Relaxed structures: amorphous Ag15Sn10Te75

A learned potential made each cell by melting and quenching, and DFT then relaxed it at 0 K.

A cell of the glass, with its volume free (Ag14Sn10Te73), relaxed in r2SCAN+rVV10:
97
Lattice="14.5103 0 0 0 14.5103 0 0 0 14.5103" pbc="T T T"
Te 0.052 1.987 0.066
Te 4.519 11.581 0.196
Te 4.414 5.417 0.368
Ag 9.159 11.724 0.407
Te 10.89 3.373 0.5
Ag 2.364 3.42 0.726
Te 10.967 13.716 0.71
Te 8.198 1.79 0.913
Te 0.211 5.912 1.226
Te 5.986 14.247 1.36
Sn 6.034 8.318 1.573
Te 1.981 12.376 1.58
Te 0.526 9.976 1.788
Te 3.788 1.364 2.136
Te 8.382 6.542 2.062
Sn 2.397 7.585 2.424
Te 10.385 8.529 2.355
Ag 12.515 6.809 2.585
Te 7.556 10.846 2.619
Sn 5.885 3.402 2.75
Te 12.151 12.527 3.004
Te 13.86 0.412 3.12
Te 11.209 4.339 3.095
Te 9.207 0.861 3.365
Te 0.778 3.17 3.481
Ag 5.971 12.994 3.818
Te 3.535 4.808 4.074
Ag 11.669 1.843 4.209
Te 4.137 9.641 4.265
Te 3.237 12.506 4.425
Sn 9.356 12.463 4.374
Te 5.484 6.864 4.558
Ag 2.772 1.211 4.732
Te 0.49 10.751 4.905
Te 1.02 6.797 4.994
Te 13.238 8.534 5.062
Te 6.737 1.845 5.253
Te 7.891 4.657 5.414
Te 9.317 7.366 5.512
Sn 6.976 9.685 5.511
Te 0.492 0.067 6.035
Te 13.738 2.971 5.98
Te 10.66 10.36 6.052
Te 7.083 12.63 6.33
Te 12.437 12.695 6.346
Te 12.425 5.464 6.458
Te 10.686 0.384 6.554
Sn 3.099 8.057 6.846
Te 4.348 1.827 6.912
Sn 3.746 4.735 7.144
Te 3.746 12.069 7.336
Te 9.678 4.032 7.534
Te 1.408 10.399 7.629
Te 1.062 3.794 8.156
Te 13.075 8.648 8.306
Te 5.653 9.103 8.264
Ag 8.525 0.153 8.352
Ag 14.368 6.236 8.388
Sn 9.646 7.134 8.478
Te 6.681 6.488 8.612
Te 0.339 0.298 8.921
Te 7.56 2.913 9.088
Te 8.959 10.236 9.149
Ag 3.011 14.106 9.127
Te 13.689 12.319 9.321
Te 2.019 7.345 9.758
Te 6.398 13.555 9.814
Te 11.789 2.864 9.909
Te 4.295 1.893 10.198
Te 3.363 4.807 10.218
Ag 6.447 10.751 10.397
Te 10.813 11 11.04
Te 9.726 14.18 11.037
Te 12.619 8.795 11.099
Ag 6.041 5.802 11.152
Te 13.077 4.935 11.43
Te 0.848 10.912 11.386
Te 3.158 12.434 11.403
Sn 9.285 3.067 11.453
Te 9.579 6.041 11.511
Te 12.291 0.489 11.815
Te 4.706 8.488 11.863
Te 0.709 3.242 12.098
Te 6.9 14.416 12.382
Te 3.885 1.577 12.948
Ag 2.446 5.254 12.97
Te 7.09 11.364 13.103
Te 1.645 14.319 13.064
Te 6.312 4.097 13.26
Te 0.335 7.225 13.26
Te 7.202 8.44 13.269
Te 13.029 12.693 13.575
Sn 11.392 6.193 13.869
Te 2.901 9.223 13.882
Ag 13.383 9.789 14.013
Ag 8.575 5.484 14.098
Te 10.603 9.354 14.223

A cell of the glass, with its volume free (Ag16Sn10Te77), relaxed in r2SCAN+rVV10:
103
Lattice="14.8449 0 0 0 14.8449 0 0 0 14.8449" pbc="T T T"
Ag 6.04 11.464 0.046
Te 3.104 11.821 0.114
Ag 4.035 2.721 0.31
Te 13.329 5.558 0.496
Sn 1.849 8.011 0.567
Te 9.71 8.315 0.561
Te 14.754 1.265 0.739
Te 12.035 1.731 0.988
Te 12.561 10.339 1.348
Te 9.759 13.046 1.391
Te 6.509 2.359 1.492
Sn 7.379 5.364 1.515
Ag 1.6 3.246 1.772
Te 3.13 14.108 1.772
Ag 6.297 8.344 1.921
Sn 6.107 14.107 1.886
Te 4.222 6.491 2.052
Te 13.986 12.641 2.141
Te 14.44 7.201 2.424
Ag 11.867 3.998 2.527
Te 5.834 11.039 2.815
Te 2.061 10.019 2.877
Sn 11.839 14.351 3.126
Te 3.833 2.489 3.398
Te 11.041 6.548 3.427
Te 9.021 2.104 3.697
Te 1.034 5.186 3.786
Te 14.789 1.034 4.029
Te 9.595 9.227 4.002
Te 8.25 11.833 4.128
Ag 3.757 12.699 4.069
Ag 5.065 4.834 4.358
Te 7.93 4.986 4.421
Ag 0.097 11.401 4.377
Te 7.162 7.836 4.581
Te 13.661 3.603 4.74
Te 2.799 8.332 4.931
Ag 6.869 2.102 5.376
Te 13.487 9.246 5.461
Te 10.885 12.789 5.597
Te 5.773 14.205 5.569
Te 10.964 1.796 5.766
Te 12.095 6.171 5.941
Sn 3.351 1.03 6.062
Te 1.841 12.5 6.202
Te 3.992 10.546 6.284
Ag 13.484 12.383 6.594
Te 14.395 0.141 6.664
Sn 10.919 10.056 6.896
Te 10.375 4.2 7.086
Te 4.573 5.356 7.127
Ag 6.625 8.768 7.139
Te 5.34 2.744 7.566
Te 1.297 3.372 7.647
Te 0.698 6.389 7.689
Te 0.064 9.232 7.831
Te 8.128 11.01 7.868
Te 8.602 0.919 8.019
Te 7.231 6.136 8.281
Te 5.276 12.834 8.345
Ag 13.689 2.23 8.447
Te 4.288 8.796 8.646
Sn 10.361 13.486 8.779
Te 9.991 7.47 9.082
Te 12.462 11.462 9.054
Te 3.217 14.803 9.244
Te 12.796 4.732 9.312
Ag 8.172 3.567 9.356
Te 0.915 13.198 9.414
Te 6.731 0.047 9.886
Te 12.436 0.35 10.053
Te 1.909 2.529 10.259
Sn 1.78 6.511 10.314
Te 8.852 9.748 10.267
Te 13.241 8.681 10.587
Te 5.752 7.183 10.748
Te 4.438 11.276 10.796
Te 10.565 4.272 10.947
Te 4.166 4.822 10.904
Te 1.072 9.183 11.152
Te 8.977 13.069 11.363
Te 14.452 5.078 11.648
Te 6.665 3.065 11.78
Te 11.195 1.766 12.102
Ag 6.909 11.268 12.165
Te 0.563 13.103 12.172
Sn 0.062 1.183 12.54
Te 11.007 11.509 12.621
Te 7.856 5.421 12.734
Sn 3.649 13.41 12.662
Te 10.406 7.674 12.8
Te 3.999 8.639 13.038
Te 2.969 1.33 13.075
Ag 13.165 7.246 13.058
Te 6.398 13.987 13.73
Te 6.729 8.872 14.004
Te 11.619 13.746 14.147
Te 14.398 9.581 14.199
Te 4.377 5.37 14.276
Te 1.514 5.12 14.443
Te 8.627 1.75 14.492
Ag 8.871 10.909 14.507
Te 9.745 4.271 14.692

A cell of the glass, with its volume free (Ag14Sn10Te73), relaxed in r2SCAN+rVV10:
97
Lattice="14.6101 0 0 0 14.6101 0 0 0 14.6101" pbc="T T T"
Te 9.721 10.704 0.226
Ag 1.572 6.321 0.435
Te 11.841 3.463 0.872
Te 4.206 7.22 0.929
Te 11.854 0.654 1.113
Te 5.929 1.131 1.205
Te 12.322 11.738 1.16
Te 1.032 2.287 1.758
Sn 8.713 8.055 1.999
Te 0.469 13.051 1.989
Te 7.895 2.989 2.094
Te 5.334 11.136 2.119
Te 7.977 12.467 2.235
Te 2.69 9.526 2.301
Sn 13.795 9.4 2.574
Te 11.606 7.314 2.72
Te 0.684 4.986 2.754
Te 9.598 1.162 3.37
Te 4.361 3.341 3.383
Ag 12.549 4.697 3.411
Ag 5.991 14.176 3.592
Sn 11.192 12.818 3.688
Te 2.483 1.369 3.944
Ag 1.881 11.719 3.891
Te 13.599 14.547 3.918
Te 8.48 5.731 3.959
Ag 6.313 9.323 3.953
Te 5.81 6.66 4.455
Te 9.069 9.976 4.712
Te 0.47 7.382 4.864
Ag 2.352 4.877 4.98
Te 4.101 12.869 5.086
Te 12.077 2.681 5.263
Te 3.109 8.269 5.294
Te 12.151 10.558 5.297
Te 7.79 0.539 5.549
Sn 6.27 3.04 5.676
Sn 10.15 7.405 5.716
Te 0.252 11.296 6.132
Te 0.09 3.114 6.356
Te 5.409 10.725 6.35
Te 0.172 14.122 6.653
Ag 8.161 11.357 6.972
Te 4.034 1.889 7.1
Sn 6.27 5.75 7.294
Te 10.656 12.748 7.324
Te 10.475 4.06 7.436
Te 13.257 7.414 7.451
Te 3.39 4.737 7.557
Ag 8.56 2.07 7.83
Ag 9.019 6.365 8.184
Te 2.498 7.656 8.348
Ag 0.276 9.582 8.306
Te 3.357 12.356 8.254
Te 14.269 4.797 8.547
Te 5.378 8.297 8.74
Te 8.311 9.014 8.751
Te 7.105 13.126 8.818
Ag 4.819 0.087 9.049
Te 12.421 11.529 9.199
Te 9.646 14.513 9.317
Te 6.516 3.038 9.432
Te 1.112 13.577 9.467
Te 11.455 7.46 9.747
Te 12.508 1.086 9.789
Sn 10.706 3.39 10.341
Te 0.596 2.779 10.525
Te 8.182 5.008 10.555
Ag 2.701 0.916 10.73
Te 3.677 11.024 10.864
Te 0.818 10.191 10.969
Te 1.456 7.413 11.133
Te 2.845 4.475 11.153
Te 6.754 11.709 11.334
Te 5.585 6.732 11.361
Te 10.828 12 11.411
Te 12.505 5.474 11.47
Sn 7.916 8.932 11.7
Te 5.297 0.874 11.781
Te 9.345 1.727 12.328
Te 10.904 9.41 12.529
Sn 12.132 0.706 12.703
Te 14.249 13.32 12.72
Sn 3.91 8.752 12.989
Te 13.716 3.078 13.311
Te 1.607 0.631 13.485
Ag 5.228 2.935 13.674
Te 4 13.786 13.763
Te 2.603 3.904 13.859
Te 8.959 6.395 14.038
Te 6.146 5.523 14.074
Te 6.312 10.053 14.119
Ag 9.291 3.582 14.323
Te 14.438 8.364 14.345
Te 12.043 6.525 14.362
Te 1.865 10.545 14.362
Te 7.762 13.982 14.515

A cell of the glass, with its volume free (Ag16Sn10Te77), relaxed in r2SCAN+rVV10:
103
Lattice="14.9052 0 0 0 14.9052 0 0 0 14.9052" pbc="T T T"
Sn 3.602 2.314 0.106
Te 3.632 7.912 0.328
Te 14.214 8.26 0.323
Te 10.145 9.4 0.29
Te 11.956 6.43 0.373
Sn 12.776 12.23 0.381
Te 7.749 8.028 0.895
Te 6.019 10.215 0.925
Te 6.78 1.499 1.421
Te 0.148 13.721 1.426
Te 4.977 5.558 1.573
Te 0.669 4.438 1.78
Te 10.6 13.87 1.938
Sn 9.804 1.84 2.162
Te 2.011 11.718 2.179
Ag 1.715 8.75 2.423
Te 12.647 1.518 2.634
Te 6.628 14.02 2.849
Te 13.177 10.737 2.892
Ag 4.708 2.672 2.951
Te 9.598 4.599 3.095
Ag 7.353 6.287 3.05
Sn 10.578 9.792 3.055
Ag 12.139 6.084 3.221
Te 3.238 4.908 3.668
Te 3.709 0.103 4.041
Te 13.744 3.803 4.018
Te 14.39 7.759 4.031
Te 3.756 8.258 4.358
Te 5.233 10.577 4.401
Te 1.177 1.269 4.511
Te 8.94 11.592 4.526
Te 8.488 0.707 4.798
Ag 11.968 0.171 4.886
Te 10.223 7.718 4.893
Te 6.781 2.882 5.084
Te 1.081 11.362 5.327
Te 6.419 6.308 5.638
Te 0.424 5.864 5.846
Te 11.295 12.562 5.757
Te 10.594 4.36 5.959
Ag 13.714 9.612 5.98
Sn 7.637 8.954 6.068
Sn 3.684 12.46 6.097
Te 14.451 14.668 6.231
Te 6.462 13.518 6.546
Sn 4.84 1.302 6.663
Te 2.955 3.56 6.703
Te 10.377 1.67 6.814
Ag 2.729 7.654 6.853
Ag 8.545 5.615 7.378
Ag 13.487 7.109 7.558
Te 11.53 9.075 7.648
Te 13.876 1.999 7.842
Te 4.472 5.571 7.994
Te 0.304 11.055 8.031
Te 2.484 14.654 7.998
Te 10.037 13.416 8.19
Te 4.052 10.533 8.284
Te 12.287 4.803 8.666
Te 6.531 11.785 8.737
Te 8.71 8.082 8.786
Te 0.897 8.365 8.767
Ag 1.529 2.324 8.868
Te 6.31 1.848 9.245
Te 7.82 4.16 9.68
Te 0.671 4.856 9.725
Te 6.009 7.953 9.799
Te 12.527 13.021 9.814
Ag 2.329 11.827 10.084
Te 12.383 10.057 10.179
Te 4.086 14.204 10.346
Te 10.277 2.46 10.381
Te 3.227 5.499 10.688
Te 13.039 1.262 10.914
Te 3.581 2.06 10.878
Te 8.996 14.869 10.92
Ag 2.582 8.232 10.998
Te 12.26 6.197 11.129
Ag 9.974 9.302 11.348
Te 0.231 12.934 11.585
Te 8.147 11.272 11.744
Te 9.597 6.628 11.895
Ag 14.357 4.303 12.186
Te 6.458 7.167 12.422
Te 3.341 10.437 12.414
Sn 10.832 13.048 12.626
Te 1.438 2.225 12.915
Te 0.416 7.17 12.904
Te 5.752 3.032 13.039
Sn 6.055 9.932 12.99
Te 5.603 13.587 13.035
Te 14.396 10.708 13.174
Te 12.336 0.498 13.581
Sn 7.713 0.64 13.603
Ag 1.051 14.468 13.78
Te 10.059 2.542 14.162
Te 2.355 5.594 14.211
Te 7.753 4.277 14.705
Ag 1.829 10.268 14.742
Te 13.391 4.097 14.809
Te 8.829 13.065 14.858
Te 3.69 14.293 14.855

A cell of the glass, with its volume free (Ag14Sn10Te73), relaxed in r2SCAN+rVV10:
97
Lattice="14.548 0 0 0 14.548 0 0 0 14.548" pbc="T T T"
Ag 11.037 0.154 0.011
Te 9.23 2.32 0.28
Te 6.794 7.501 0.692
Te 13.796 0.364 0.909
Te 0.903 2.626 0.886
Te 13.467 5.03 0.889
Te 11.875 7.392 0.96
Te 4.891 10.992 1.133
Te 13.236 11.188 1.288
Te 1.531 11.248 1.451
Te 9.693 12.887 1.518
Sn 8.505 5.131 1.617
Te 8.721 9.271 1.694
Te 5.834 3.457 2.017
Ag 5.029 0.199 2.107
Te 3.341 5.196 2.242
Te 0.817 6.905 2.29
Te 4.461 8.484 2.332
Te 8.151 0.41 2.881
Te 11.533 4.063 2.915
Ag 12.35 1.39 3.063
Te 5.656 12.335 3.54
Sn 1.567 3.116 3.754
Te 1.97 9.589 3.793
Te 12.397 10.235 3.824
Te 1.017 13.62 3.801
Ag 7.927 10.592 3.948
Sn 11.875 6.818 4.246
Ag 10.426 12.182 4.189
Te 3.815 1.188 4.365
Te 8.739 6.385 4.392
Te 10.323 0.443 4.693
Te 6.407 2.494 4.784
Te 0.199 5.662 4.766
Te 9.375 3.671 5.013
Te 14.242 1.204 5.121
Ag 3.068 5.761 5.108
Sn 5.867 5.767 5.099
Te 5.943 8.856 5.162
Ag 14.444 11.227 5.451
Te 2.649 12.583 5.949
Te 3.083 8.286 6.335
Te 8.917 11.467 6.43
Te 6.557 13.397 6.361
Te 3.4 3.49 6.743
Te 10.767 9.128 6.73
Te 12.7 13.146 6.915
Te 13.348 3.716 6.99
Te 12.244 6.35 7.23
Ag 10.384 4.325 7.529
Te 0.447 8.755 7.46
Te 8.773 7.071 7.796
Ag 3.951 14.542 7.795
Te 6.452 5.197 7.877
Te 8.15 0.935 7.972
Te 6.839 9.253 7.976
Ag 1.166 11.389 7.994
Te 4.799 11.743 8.148
Te 1.514 1.318 8.222
Te 2.34 5.135 8.778
Sn 4.667 7.346 8.861
Te 14.424 13.687 9.042
Sn 10.189 13.418 9.075
Te 12.407 10.037 9.332
Te 5.787 1.545 9.424
Ag 14.519 3.438 9.517
Te 11.963 1.41 9.64
Te 9.582 2.96 9.744
Ag 1.121 7.745 10.024
Te 2.734 10.178 10.024
Te 9.671 9.843 10.371
Te 7.101 12.514 10.385
Te 12.948 7.228 10.834
Te 3.588 3.74 10.897
Ag 4.774 13.969 10.949
Te 7.883 5.433 11.437
Te 6.6 9.81 11.519
Te 13.88 11.281 11.518
Te 2.48 0.982 11.693
Te 5.607 7.022 11.738
Te 14.107 4.786 11.886
Te 9.109 13.835 11.906
Te 2.094 6.241 12.258
Te 3.716 11.645 12.27
Te 12.69 0.969 12.458
Ag 11.734 12.778 12.469
Sn 7.261 1.891 12.609
Te 10.421 10.285 12.992
Te 11.082 3.756 13.076
Sn 13.334 8.951 13.294
Te 1.588 13.14 13.345
Te 9.848 6.334 13.541
Te 5.087 3.636 13.719
Te 1.62 8.484 13.902
Te 6.049 14.093 14.147
Sn 7.822 11.358 14.234
Sn 3.551 1.229 14.382

A cell of the glass, with its volume free (Ag16Sn10Te77), relaxed in r2SCAN+rVV10:
103
Lattice="14.8769 0 0 0 14.8769 0 0 0 14.8769" pbc="T T T"
Te 7.234 3.556 0.074
Te 11.96 9.887 0.133
Te 7.876 8.575 0.413
Sn 13.962 2.105 0.53
Te 1.702 1.078 1.03
Te 2.625 11.928 1.023
Sn 12.457 6.964 1.064
Te 8.537 12.663 1.215
Te 1.929 7.667 1.281
Te 12.746 13.329 1.354
Ag 8.105 5.856 1.503
Te 4.659 0.081 1.738
Te 14.264 4.613 1.766
Sn 2.434 3.794 2.049
Ag 13.773 10.735 2.089
Te 4.865 10.761 2.241
Te 5.46 2.834 2.305
Te 9.661 9.743 2.289
Te 5.514 5.946 2.804
Te 10.235 3.71 2.879
Te 13.081 0.705 3.067
Te 10.283 6.626 3.06
Te 14.474 8.231 3.11
Ag 3.789 8.289 3.425
Te 0.953 12.153 3.425
Sn 6.553 13.357 3.378
Te 8.79 0.441 3.789
Ag 0.969 0.75 3.785
Te 11.522 11.906 3.938
Ag 14.04 4.628 4.489
Te 2.011 5.792 4.644
Te 3.526 1.855 4.669
Te 1.595 9.769 5.041
Te 7.009 6.037 5.131
Te 7.989 11.272 5.051
Te 12.364 8.947 5.308
Te 10.149 3.61 5.612
Te 13.757 12.938 5.674
Te 5.49 8.521 5.773
Sn 9.944 13.454 5.864
Te 7.657 1.821 5.955
Te 3.985 11.098 6.041
Te 1.568 13.95 6.124
Te 5.396 14.671 6.139
Te 14.395 2.47 6.151
Te 3.306 4.009 6.396
Te 13.123 6.492 6.419
Sn 11.753 1.358 6.77
Te 9.544 8.828 6.908
Ag 6.007 4.282 7.003
Ag 14.008 10.499 6.999
Te 1.538 7.33 7.171
Te 7.016 12.598 7.345
Sn 10.724 6.379 8.192
Te 4.172 7.207 8.222
Te 14.814 4.011 8.462
Te 10.295 11.678 8.641
Te 1.431 0.208 8.688
Te 7.832 5.533 8.798
Te 3.882 11.271 8.835
Te 5.223 2.435 8.955
Te 11.479 3.386 8.953
Te 7.833 8.45 9.126
Te 0.943 11.386 9.073
Te 8.692 2.601 9.205
Te 12.646 10.407 9.492
Ag 2.336 2.948 9.602
Te 13.208 14.514 9.582
Te 0.58 8.762 9.824
Sn 3.99 14.113 9.799
Te 10.353 14.347 9.755
Ag 13.904 2.219 10.4
Te 2.989 5.672 10.505
Te 10.431 7.817 10.816
Sn 5.673 4.568 11.056
Te 6.812 13.216 11.118
Te 13.036 6.494 11.172
Ag 13.184 12.246 11.661
Te 8.389 2.746 11.955
Ag 2.278 7.963 11.989
Te 2.414 1.597 12.079
Te 8.41 11.068 12.054
Te 6.258 7.345 12.212
Te 2.93 12.651 12.164
Ag 9.382 0.053 12.337
Ag 13.363 0.188 12.339
Te 4.25 9.938 12.338
Te 12.024 3.989 12.581
Te 0.09 3.231 12.725
Ag 8.926 7.225 13.048
Te 10.626 12.393 13.062
Te 4.607 2.968 13.346
Te 14.366 9.963 13.303
Te 14.734 7.112 13.412
Te 5.425 14.007 13.51
Te 14.696 13.291 14.047
Te 11.525 1.442 14.09
Ag 2.275 9.677 14.28
Te 10.479 5.407 14.424
Te 3.129 5.301 14.536
Sn 6.463 11.067 14.516
Ag 5.828 6.108 14.633
Te 7.906 0.153 14.718
